Relaxed structures from a DFT study of Mg at the Σ3 (111)[1-10] symmetric tilt grain boundary in fcc Cu

They can include metastable forms and reference structures, such as a clean host or a free molecule. Learned potentials proposed many of the starting structures, and made any amorphous part.

A periodic cell (143 Cu and 1 Mg atoms), relaxed in r2SCAN with the first 12 atoms held:
144
Lattice="7.5851 -4.3793 0 7.5851 4.3793 0 0 0 24.7719" pbc="T T T"
Cu 5.057 -2.19 0
Cu 7.585 -2.19 0
Cu 10.113 -2.19 0
Cu 1.264 0 0
Cu 3.793 0 0
Cu 6.321 0 0
Cu 8.849 0 0
Cu 11.378 0 0
Cu 13.906 0 0
Cu 5.057 2.19 0
Cu 7.585 2.19 0
Cu 10.113 2.19 0
Cu 6.314 -2.915 2.064
Cu 8.843 -2.916 2.063
Cu 2.522 -0.726 2.063
Cu 5.05 -0.726 2.064
Cu 7.579 -0.726 2.064
Cu 10.107 -0.726 2.064
Cu 12.635 -0.726 2.064
Cu 3.787 1.464 2.063
Cu 6.315 1.463 2.064
Cu 8.843 1.463 2.063
Cu 11.371 1.463 2.064
Cu 7.579 3.653 2.063
Cu 7.572 -3.642 4.12
Cu 3.779 -1.452 4.121
Cu 6.308 -1.452 4.123
Cu 8.837 -1.454 4.121
Cu 11.366 -1.452 4.124
Cu 2.517 0.738 4.12
Cu 5.045 0.738 4.124
Cu 7.573 0.736 4.124
Cu 10.101 0.736 4.124
Cu 12.629 0.738 4.123
Cu 6.31 2.927 4.121
Cu 8.837 2.926 4.12
Cu 5.034 -2.176 6.181
Cu 7.567 -2.18 6.18
Cu 10.098 -2.18 6.181
Cu 1.247 0.01 6.176
Cu 3.776 0.011 6.181
Cu 6.304 0.01 6.188
Cu 8.832 0.004 6.182
Cu 11.361 0.01 6.188
Cu 13.888 0.011 6.18
Cu 5.045 2.202 6.182
Cu 7.569 2.198 6.181
Cu 10.095 2.198 6.181
Cu 6.287 -2.9 8.231
Cu 8.828 -2.907 8.234
Cu 2.507 -0.717 8.234
Cu 5.03 -0.714 8.25
Cu 3.784 1.479 8.232
Cu 8.828 1.458 8.232
Cu 11.35 1.475 8.25
Cu 7.564 3.662 8.234
Cu 7.563 -0.724 8.251
Cu 10.093 -0.724 8.25
Cu 12.626 -0.714 8.251
Cu 6.306 1.475 8.25
Cu 7.532 -3.618 10.269
Cu 8.822 -1.464 10.322
Cu 3.75 -1.435 10.321
Cu 6.279 -1.439 10.308
Cu 11.366 -1.44 10.309
Cu 7.562 0.731 10.309
Cu 10.084 0.73 10.308
Cu 2.527 0.76 10.271
Cu 5.042 0.756 10.308
Cu 12.603 0.756 10.308
Cu 6.311 2.945 10.322
Cu 8.823 2.906 10.271
Cu 5.017 -2.167 12.386
Cu 7.518 -2.136 12.386
Cu 10.114 -2.137 12.387
Mg 1.232 0.019 12.386
Cu 3.807 0.03 12.387
Cu 6.289 0.019 12.386
Cu 8.817 0.01 12.387
Cu 11.345 0.018 12.386
Cu 13.826 0.031 12.386
Cu 5.032 2.213 12.387
Cu 7.54 2.163 12.387
Cu 10.095 2.163 12.387
Cu 7.533 -3.619 14.504
Cu 8.823 -1.464 14.451
Cu 3.75 -1.435 14.451
Cu 6.28 -1.44 14.465
Cu 11.366 -1.44 14.464
Cu 7.562 0.73 14.464
Cu 10.085 0.729 14.465
Cu 2.528 0.759 14.502
Cu 5.043 0.755 14.465
Cu 12.604 0.755 14.464
Cu 6.311 2.944 14.451
Cu 8.824 2.905 14.502
Cu 6.288 -2.9 16.542
Cu 8.829 -2.908 16.539
Cu 2.508 -0.718 16.538
Cu 5.031 -0.714 16.522
Cu 7.564 -0.725 16.522
Cu 10.094 -0.725 16.522
Cu 12.627 -0.714 16.522
Cu 3.785 1.479 16.541
Cu 6.307 1.474 16.522
Cu 8.829 1.457 16.541
Cu 11.351 1.474 16.522
Cu 7.565 3.661 16.539
Cu 5.034 -2.176 18.591
Cu 7.567 -2.18 18.592
Cu 10.098 -2.18 18.592
Cu 1.247 0.01 18.596
Cu 3.776 0.011 18.591
Cu 6.304 0.01 18.584
Cu 8.832 0.004 18.59
Cu 11.361 0.01 18.584
Cu 13.889 0.011 18.592
Cu 5.045 2.203 18.59
Cu 7.569 2.198 18.592
Cu 10.095 2.198 18.591
Cu 6.307 -1.452 20.649
Cu 11.365 -1.452 20.648
Cu 5.044 0.738 20.648
Cu 7.572 0.737 20.648
Cu 10.1 0.737 20.649
Cu 12.628 0.738 20.649
Cu 7.571 -3.642 20.652
Cu 3.778 -1.451 20.651
Cu 8.836 -1.453 20.651
Cu 2.516 0.738 20.652
Cu 6.309 2.928 20.651
Cu 8.836 2.927 20.652
Cu 6.313 -2.915 22.708
Cu 8.842 -2.915 22.709
Cu 2.521 -0.725 22.709
Cu 5.049 -0.725 22.708
Cu 7.578 -0.726 22.708
Cu 10.106 -0.726 22.708
Cu 12.634 -0.726 22.708
Cu 3.786 1.464 22.709
Cu 6.314 1.464 22.708
Cu 8.842 1.463 22.709
Cu 11.37 1.464 22.708
Cu 7.578 3.654 22.709

A periodic cell (143 Cu and 1 Mg atoms), relaxed in r2SCAN with the first 12 atoms held:
144
Lattice="7.5851 -4.3793 0 7.5851 4.3793 0 0 0 24.7719" pbc="T T T"
Cu 5.057 -2.19 0
Cu 7.585 -2.19 0
Cu 10.113 -2.19 0
Cu 1.264 0 0
Cu 3.793 0 0
Cu 6.321 0 0
Cu 8.849 0 0
Cu 11.378 0 0
Cu 13.906 0 0
Cu 5.057 2.19 0
Cu 7.585 2.19 0
Cu 10.113 2.19 0
Cu 6.313 -2.915 2.065
Cu 8.842 -2.915 2.062
Cu 2.522 -0.727 2.062
Cu 5.049 -0.726 2.062
Cu 7.578 -0.726 2.065
Cu 10.107 -0.727 2.062
Cu 12.636 -0.726 2.065
Cu 3.787 1.464 2.062
Cu 6.315 1.464 2.065
Cu 8.843 1.463 2.065
Cu 11.371 1.463 2.065
Cu 7.58 3.654 2.063
Cu 7.572 -3.641 4.121
Cu 3.779 -1.454 4.121
Cu 8.835 -1.453 4.121
Cu 11.367 -1.453 4.121
Cu 6.303 -1.449 4.121
Cu 2.516 0.737 4.117
Cu 5.045 0.738 4.121
Cu 7.573 0.737 4.128
Cu 10.101 0.731 4.122
Cu 12.629 0.737 4.128
Cu 6.314 2.93 4.122
Cu 8.838 2.925 4.121
Cu 5.034 -2.178 6.19
Cu 7.555 -2.172 6.171
Cu 10.097 -2.18 6.174
Cu 1.247 0.01 6.174
Cu 3.775 0.01 6.174
Cu 6.299 0.014 6.19
Cu 8.832 0.003 6.19
Cu 11.362 0.003 6.19
Cu 13.894 0.013 6.19
Cu 5.053 2.206 6.172
Cu 7.574 2.201 6.19
Cu 10.097 2.185 6.172
Cu 8.801 -2.892 8.21
Cu 2.508 -0.747 8.212
Cu 3.797 1.486 8.212
Cu 6.289 -2.899 8.25
Cu 5.022 -0.71 8.26
Cu 7.551 -0.713 8.25
Cu 10.092 -0.735 8.26
Cu 12.634 -0.714 8.251
Cu 6.311 1.48 8.25
Cu 8.832 1.458 8.251
Cu 11.354 1.458 8.25
Cu 7.578 3.67 8.26
Cu 7.512 -3.633 10.323
Cu 3.789 -1.485 10.322
Cu 6.294 -1.444 10.324
Cu 8.798 -1.405 10.323
Cu 11.375 -1.406 10.323
Mg 2.502 0.745 10.329
Cu 5.077 0.745 10.322
Cu 7.559 0.745 10.323
Cu 10.087 0.744 10.324
Cu 12.615 0.744 10.323
Cu 6.295 2.935 10.324
Cu 8.801 2.895 10.323
Cu 5.036 -2.177 12.401
Cu 7.565 -2.179 12.394
Cu 10.081 -2.139 12.438
Cu 1.203 0.002 12.438
Cu 3.79 0.001 12.439
Cu 6.299 0.012 12.401
Cu 8.817 0.031 12.401
Cu 11.344 0.031 12.4
Cu 13.863 0.012 12.401
Cu 5.011 2.2 12.393
Cu 7.542 2.203 12.4
Cu 10.081 2.224 12.393
Cu 7.553 -3.631 14.478
Cu 3.767 -1.454 14.478
Cu 6.294 -1.444 14.467
Cu 8.817 -1.442 14.478
Cu 11.359 -1.442 14.477
Cu 2.503 0.744 14.475
Cu 5.038 0.749 14.478
Cu 7.56 0.744 14.47
Cu 10.088 0.742 14.466
Cu 12.616 0.744 14.47
Cu 6.297 2.935 14.466
Cu 8.824 2.926 14.477
Cu 6.299 -2.906 16.532
Cu 8.829 -2.908 16.532
Cu 2.509 -0.72 16.532
Cu 5.036 -0.718 16.53
Cu 7.562 -0.718 16.532
Cu 10.094 -0.72 16.531
Cu 12.625 -0.718 16.532
Cu 3.773 1.471 16.532
Cu 6.303 1.473 16.532
Cu 8.83 1.468 16.532
Cu 11.357 1.468 16.532
Cu 7.566 3.661 16.531
Cu 5.039 -2.18 18.591
Cu 7.569 -2.18 18.591
Cu 10.097 -2.181 18.591
Cu 1.248 0.009 18.591
Cu 3.776 0.01 18.591
Cu 6.303 0.01 18.591
Cu 8.833 0.009 18.591
Cu 11.361 0.008 18.591
Cu 13.89 0.01 18.591
Cu 5.04 2.199 18.591
Cu 7.569 2.2 18.591
Cu 10.097 2.199 18.591
Cu 7.572 0.737 20.649
Cu 12.629 0.737 20.649
Cu 7.572 -3.642 20.651
Cu 3.779 -1.452 20.651
Cu 6.308 -1.452 20.651
Cu 8.837 -1.453 20.651
Cu 11.364 -1.452 20.651
Cu 2.515 0.737 20.651
Cu 5.043 0.738 20.651
Cu 10.101 0.737 20.651
Cu 6.308 2.927 20.651
Cu 8.836 2.927 20.651
Cu 6.313 -2.916 22.708
Cu 8.842 -2.915 22.709
Cu 2.521 -0.725 22.709
Cu 5.049 -0.726 22.709
Cu 7.578 -0.726 22.708
Cu 10.106 -0.726 22.709
Cu 12.634 -0.726 22.708
Cu 3.785 1.464 22.709
Cu 6.314 1.464 22.709
Cu 8.842 1.464 22.709
Cu 11.37 1.464 22.709
Cu 7.578 3.653 22.709

A slab (143 Cu and 1 Mg atoms), relaxed in r2SCAN with the first 12 atoms held:
144
Lattice="7.5851 -4.3793 0 7.5851 4.3793 0 0 0 35.64" pbc="T T F"
Cu 5.057 -2.19 18.85
Cu 7.586 -2.19 18.85
Cu 10.114 -2.19 18.85
Cu 1.265 0 18.85
Cu 3.793 0 18.85
Cu 6.322 0 18.85
Cu 8.85 0 18.85
Cu 11.378 0 18.85
Cu 13.907 0 18.85
Cu 5.057 2.189 18.85
Cu 7.586 2.189 18.85
Cu 10.114 2.189 18.85
Mg 1.265 0.001 5.936
Cu 5.062 -2.191 6.483
Cu 7.566 -2.147 6.493
Cu 10.135 -2.147 6.493
Cu 3.84 -0.002 6.493
Cu 6.322 0.001 6.485
Cu 8.85 0.005 6.483
Cu 11.379 0.001 6.485
Cu 13.861 -0.002 6.493
Cu 5.054 2.189 6.483
Cu 7.561 2.152 6.492
Cu 10.141 2.152 6.493
Cu 7.594 -3.653 8.494
Cu 3.79 -1.457 8.529
Cu 6.317 -1.458 8.535
Cu 8.85 -1.462 8.529
Cu 11.383 -1.458 8.536
Cu 2.521 0.726 8.494
Cu 5.061 0.735 8.536
Cu 7.588 0.726 8.536
Cu 10.113 0.726 8.536
Cu 12.639 0.735 8.535
Cu 6.325 2.922 8.529
Cu 8.85 2.93 8.494
Cu 6.328 -2.922 10.583
Cu 8.854 -2.923 10.571
Cu 2.531 -0.73 10.571
Cu 5.061 -0.731 10.59
Cu 7.59 -0.731 10.59
Cu 10.118 -0.731 10.59
Cu 12.647 -0.731 10.59
Cu 3.794 1.457 10.583
Cu 6.325 1.459 10.59
Cu 8.854 1.462 10.583
Cu 11.382 1.459 10.59
Cu 7.592 3.649 10.571
Cu 7.588 -2.191 12.647
Cu 10.113 -2.19 12.647
Cu 1.266 0 12.64
Cu 3.792 -0.001 12.647
Cu 13.909 -0.001 12.647
Cu 7.587 2.192 12.647
Cu 10.115 2.192 12.647
Cu 5.06 -2.191 12.651
Cu 6.322 0 12.653
Cu 8.851 0.003 12.651
Cu 11.379 0 12.653
Cu 5.056 2.189 12.651
Cu 7.586 -3.649 14.713
Cu 3.793 -1.459 14.715
Cu 6.322 -1.459 14.716
Cu 8.849 -1.458 14.715
Cu 11.376 -1.46 14.716
Cu 2.527 0.73 14.713
Cu 5.055 0.73 14.716
Cu 7.585 0.732 14.716
Cu 10.113 0.732 14.716
Cu 12.643 0.73 14.716
Cu 6.32 2.92 14.715
Cu 8.849 2.922 14.713
Cu 6.32 -2.918 16.779
Cu 8.848 -2.918 16.779
Cu 2.527 -0.729 16.779
Cu 5.055 -0.729 16.78
Cu 7.583 -0.728 16.78
Cu 10.112 -0.728 16.78
Cu 12.64 -0.728 16.78
Cu 3.79 1.461 16.779
Cu 6.319 1.461 16.78
Cu 8.848 1.462 16.779
Cu 11.376 1.461 16.78
Cu 7.583 3.651 16.779
Cu 6.323 -2.92 20.92
Cu 8.851 -2.92 20.92
Cu 2.53 -0.73 20.92
Cu 5.059 -0.73 20.92
Cu 7.587 -0.73 20.92
Cu 10.115 -0.73 20.92
Cu 12.644 -0.73 20.92
Cu 3.795 1.459 20.92
Cu 6.323 1.459 20.92
Cu 8.851 1.459 20.92
Cu 11.38 1.459 20.92
Cu 7.587 3.649 20.92
Cu 7.588 -3.65 22.986
Cu 3.795 -1.46 22.985
Cu 6.324 -1.46 22.985
Cu 8.852 -1.46 22.985
Cu 11.38 -1.46 22.985
Cu 2.531 0.729 22.985
Cu 5.06 0.729 22.985
Cu 7.588 0.729 22.985
Cu 10.116 0.729 22.985
Cu 12.645 0.729 22.985
Cu 6.324 2.919 22.985
Cu 8.852 2.919 22.985
Cu 5.06 -2.19 25.051
Cu 7.588 -2.19 25.051
Cu 10.116 -2.19 25.051
Cu 1.267 0 25.051
Cu 3.796 0 25.051
Cu 6.324 0 25.051
Cu 8.852 0 25.05
Cu 11.381 -0.001 25.051
Cu 13.909 -0.001 25.051
Cu 5.06 2.189 25.05
Cu 7.588 2.189 25.051
Cu 10.116 2.189 25.051
Cu 6.322 -2.919 27.11
Cu 8.85 -2.919 27.11
Cu 2.529 -0.729 27.11
Cu 5.058 -0.729 27.11
Cu 7.586 -0.729 27.11
Cu 10.114 -0.729 27.11
Cu 12.643 -0.729 27.11
Cu 3.794 1.461 27.11
Cu 6.322 1.461 27.11
Cu 8.85 1.461 27.11
Cu 11.379 1.461 27.11
Cu 7.586 3.65 27.11
Cu 7.589 -3.65 29.153
Cu 3.796 -1.46 29.152
Cu 6.324 -1.46 29.152
Cu 8.853 -1.46 29.152
Cu 11.381 -1.46 29.152
Cu 2.532 0.729 29.152
Cu 5.06 0.729 29.152
Cu 7.588 0.729 29.152
Cu 10.117 0.729 29.152
Cu 12.645 0.729 29.152
Cu 6.324 2.919 29.152
Cu 8.853 2.919 29.152

A slab (143 Cu and 1 Mg atoms), relaxed in r2SCAN with the first 12 atoms held:
144
Lattice="7.5851 -4.3793 0 7.5851 4.3793 0 0 0 35.64" pbc="T T F"
Cu 5.057 -2.19 18.85
Cu 7.586 -2.19 18.85
Cu 10.114 -2.19 18.85
Cu 1.265 0 18.85
Cu 3.793 0 18.85
Cu 6.322 0 18.85
Cu 8.85 0 18.85
Cu 11.378 0 18.85
Cu 13.907 0 18.85
Cu 5.057 2.189 18.85
Cu 7.586 2.189 18.85
Cu 10.114 2.189 18.85
Cu 5.059 -2.188 6.479
Cu 7.587 -2.188 6.479
Cu 10.116 -2.188 6.479
Cu 1.267 0.001 6.479
Cu 3.795 0.001 6.479
Cu 6.323 0.001 6.479
Cu 8.852 0.001 6.479
Cu 11.38 0.001 6.479
Cu 13.909 0.001 6.479
Cu 5.059 2.191 6.479
Cu 7.588 2.191 6.479
Cu 10.116 2.191 6.479
Cu 7.586 -3.647 8.522
Cu 3.794 -1.458 8.522
Cu 6.322 -1.458 8.521
Cu 8.85 -1.458 8.522
Cu 11.379 -1.458 8.521
Cu 2.529 0.732 8.522
Cu 5.058 0.732 8.522
Cu 7.586 0.732 8.521
Cu 10.114 0.732 8.521
Cu 12.643 0.732 8.521
Cu 6.322 2.922 8.522
Cu 8.85 2.922 8.521
Cu 6.324 -2.919 10.581
Cu 8.853 -2.919 10.582
Cu 2.532 -0.73 10.581
Cu 5.06 -0.73 10.581
Cu 7.589 -0.73 10.581
Cu 10.117 -0.73 10.581
Cu 12.645 -0.73 10.581
Cu 3.796 1.46 10.581
Cu 6.324 1.46 10.581
Cu 8.853 1.46 10.581
Cu 11.381 1.46 10.581
Cu 7.589 3.65 10.581
Cu 5.059 -2.189 12.647
Cu 7.587 -2.189 12.647
Cu 10.115 -2.189 12.647
Cu 1.266 0.001 12.647
Cu 3.795 0.001 12.647
Cu 6.323 0.001 12.647
Cu 8.851 0.001 12.647
Cu 11.38 0.001 12.647
Cu 13.908 0.001 12.647
Cu 5.059 2.191 12.647
Cu 7.587 2.191 12.647
Cu 10.115 2.19 12.647
Cu 7.585 -3.648 14.714
Cu 3.792 -1.458 14.714
Cu 6.321 -1.458 14.714
Cu 8.849 -1.458 14.714
Cu 11.378 -1.458 14.714
Cu 2.528 0.731 14.714
Cu 5.057 0.731 14.714
Cu 7.585 0.731 14.714
Cu 10.114 0.731 14.714
Cu 12.642 0.731 14.714
Cu 6.321 2.921 14.714
Cu 8.849 2.921 14.714
Cu 6.319 -2.918 16.779
Cu 8.848 -2.918 16.779
Cu 2.527 -0.728 16.779
Cu 5.055 -0.728 16.779
Cu 7.583 -0.728 16.779
Cu 10.112 -0.728 16.779
Cu 12.64 -0.728 16.779
Cu 3.791 1.462 16.779
Cu 6.319 1.462 16.779
Cu 8.848 1.461 16.779
Cu 11.376 1.461 16.779
Cu 7.583 3.651 16.779
Cu 6.322 -2.919 20.92
Cu 8.851 -2.92 20.918
Cu 2.529 -0.731 20.92
Cu 5.055 -0.728 20.919
Cu 7.586 -0.73 20.92
Cu 10.116 -0.73 20.92
Cu 12.647 -0.728 20.919
Cu 3.794 1.46 20.92
Cu 6.322 1.459 20.924
Cu 8.851 1.456 20.919
Cu 11.379 1.459 20.924
Cu 7.587 3.648 20.92
Cu 7.588 -3.65 22.983
Cu 3.79 -1.458 22.991
Cu 6.314 -1.455 22.978
Cu 8.852 -1.461 22.983
Cu 11.389 -1.455 22.978
Cu 2.53 0.73 22.983
Cu 5.055 0.732 22.991
Cu 7.587 0.724 22.992
Cu 10.116 0.724 22.992
Cu 12.648 0.732 22.992
Cu 6.327 2.921 22.991
Cu 8.851 2.909 22.978
Cu 7.566 -2.178 25.033
Cu 10.139 -2.179 25.034
Cu 1.268 -0.026 25.033
Cu 5.052 -2.184 25.057
Cu 3.785 0.005 25.068
Cu 6.314 0.003 25.057
Cu 8.853 -0.014 25.068
Cu 11.392 0.002 25.056
Cu 13.921 0.005 25.068
Cu 5.069 2.196 25.056
Cu 7.591 2.178 25.056
Cu 10.116 2.177 25.056
Cu 6.277 -2.923 27.133
Cu 2.556 -0.765 27.133
Cu 5.062 -0.732 27.127
Cu 7.567 -0.689 27.134
Cu 10.132 -0.69 27.133
Cu 12.639 -0.732 27.127
Cu 3.838 1.455 27.133
Cu 6.322 1.461 27.124
Cu 8.85 1.465 27.127
Cu 11.378 1.46 27.124
Cu 7.56 3.615 27.133
Mg 8.85 -2.919 27.181
Cu 3.811 -1.468 29.18
Cu 6.342 -1.471 29.171
Cu 11.362 -1.471 29.169
Cu 5.073 0.719 29.18
Cu 7.589 0.746 29.18
Cu 10.114 0.746 29.179
Cu 12.63 0.719 29.18
Cu 6.308 2.912 29.18
Cu 8.852 2.94 29.169
Cu 7.561 -3.665 29.272
Cu 8.852 -1.43 29.271
Cu 2.557 0.714 29.271

A slab (144 Cu and 1 Mg atoms), relaxed in r2SCAN with the first 12 atoms held:
145
Lattice="7.5851 -4.3793 0 7.5851 4.3793 0 0 0 35.64" pbc="T T F"
Cu 5.057 -2.19 18.85
Cu 7.586 -2.19 18.85
Cu 10.114 -2.19 18.85
Cu 1.265 0 18.85
Cu 3.793 0 18.85
Cu 6.322 0 18.85
Cu 8.85 0 18.85
Cu 11.378 0 18.85
Cu 13.907 0 18.85
Cu 5.057 2.189 18.85
Cu 7.586 2.189 18.85
Cu 10.114 2.189 18.85
Cu 5.056 -2.188 6.481
Cu 7.584 -2.188 6.481
Cu 10.113 -2.188 6.481
Cu 1.264 0.001 6.481
Cu 3.792 0.001 6.481
Cu 6.32 0.002 6.481
Cu 8.848 0.002 6.481
Cu 11.377 0.002 6.482
Cu 13.905 0.001 6.481
Cu 5.056 2.191 6.482
Cu 7.584 2.191 6.482
Cu 10.113 2.191 6.482
Cu 7.583 -3.647 8.523
Cu 3.791 -1.457 8.523
Cu 6.319 -1.458 8.523
Cu 8.847 -1.458 8.523
Cu 11.376 -1.458 8.523
Cu 2.526 0.732 8.523
Cu 5.055 0.732 8.523
Cu 7.583 0.732 8.523
Cu 10.111 0.732 8.523
Cu 12.64 0.732 8.523
Cu 6.319 2.922 8.523
Cu 8.847 2.922 8.523
Cu 6.322 -2.919 10.582
Cu 8.85 -2.919 10.582
Cu 2.529 -0.729 10.582
Cu 5.058 -0.73 10.583
Cu 7.586 -0.73 10.582
Cu 10.114 -0.729 10.582
Cu 12.643 -0.729 10.583
Cu 3.793 1.46 10.582
Cu 6.322 1.46 10.582
Cu 8.85 1.46 10.583
Cu 11.378 1.46 10.582
Cu 7.586 3.65 10.582
Cu 5.056 -2.189 12.648
Cu 7.585 -2.189 12.648
Cu 10.113 -2.189 12.648
Cu 1.264 0.001 12.648
Cu 3.792 0.001 12.648
Cu 6.321 0.001 12.648
Cu 8.849 0.001 12.648
Cu 11.377 0.001 12.648
Cu 13.906 0.001 12.648
Cu 5.057 2.19 12.648
Cu 7.585 2.191 12.648
Cu 10.113 2.191 12.648
Cu 7.584 -3.648 14.716
Cu 3.791 -1.458 14.715
Cu 6.319 -1.458 14.714
Cu 8.848 -1.458 14.715
Cu 11.376 -1.458 14.714
Cu 2.527 0.731 14.715
Cu 5.055 0.731 14.714
Cu 7.584 0.731 14.714
Cu 10.112 0.731 14.714
Cu 12.641 0.731 14.714
Cu 6.319 2.921 14.714
Cu 8.848 2.921 14.714
Cu 6.318 -2.918 16.779
Cu 8.847 -2.918 16.78
Cu 2.526 -0.729 16.779
Cu 5.054 -0.728 16.779
Cu 7.583 -0.728 16.779
Cu 10.112 -0.728 16.779
Cu 12.64 -0.728 16.779
Cu 3.79 1.462 16.779
Cu 6.319 1.462 16.778
Cu 8.847 1.462 16.779
Cu 11.375 1.461 16.778
Cu 7.583 3.651 16.779
Cu 6.32 -2.92 20.92
Cu 8.851 -2.92 20.916
Cu 2.53 -0.733 20.919
Cu 5.056 -0.729 20.92
Cu 7.585 -0.729 20.92
Cu 10.117 -0.729 20.92
Cu 12.646 -0.729 20.92
Cu 3.796 1.46 20.92
Cu 6.323 1.46 20.925
Cu 8.851 1.457 20.921
Cu 11.379 1.459 20.925
Cu 7.586 3.647 20.919
Cu 7.586 -3.651 22.978
Cu 3.793 -1.46 22.991
Cu 6.318 -1.458 22.983
Cu 8.851 -1.459 22.979
Cu 11.384 -1.458 22.984
Cu 2.531 0.729 22.978
Cu 5.058 0.73 22.992
Cu 7.587 0.728 22.993
Cu 10.116 0.728 22.993
Cu 12.645 0.73 22.992
Cu 6.324 2.919 22.992
Cu 8.851 2.914 22.983
Cu 7.584 -2.188 25.034
Cu 10.12 -2.188 25.034
Cu 1.267 -0.006 25.033
Cu 5.057 -2.188 25.06
Cu 3.792 0.001 25.056
Cu 6.32 -0.001 25.06
Cu 8.852 -0.004 25.058
Cu 11.384 -0.002 25.06
Cu 13.912 0 25.057
Cu 5.062 2.192 25.059
Cu 7.59 2.185 25.06
Cu 10.114 2.185 25.059
Cu 6.321 -2.912 27.109
Cu 8.85 -2.919 27.069
Cu 2.522 -0.732 27.107
Cu 5.054 -0.728 27.128
Cu 7.58 -0.733 27.11
Cu 10.119 -0.733 27.111
Cu 12.645 -0.728 27.13
Cu 3.793 1.467 27.107
Cu 6.322 1.461 27.123
Cu 8.85 1.458 27.13
Cu 11.377 1.46 27.123
Cu 7.591 3.647 27.11
Cu 7.565 -3.662 29.129
Cu 8.851 -1.437 29.133
Cu 2.555 0.716 29.126
Cu 3.799 -1.464 29.166
Cu 6.336 -1.468 29.189
Cu 11.366 -1.469 29.191
Cu 5.064 0.727 29.166
Cu 7.587 0.734 29.167
Cu 10.116 0.734 29.167
Cu 12.639 0.727 29.167
Cu 6.32 2.916 29.167
Cu 8.852 2.936 29.191
Mg 8.86 -2.939 31.19
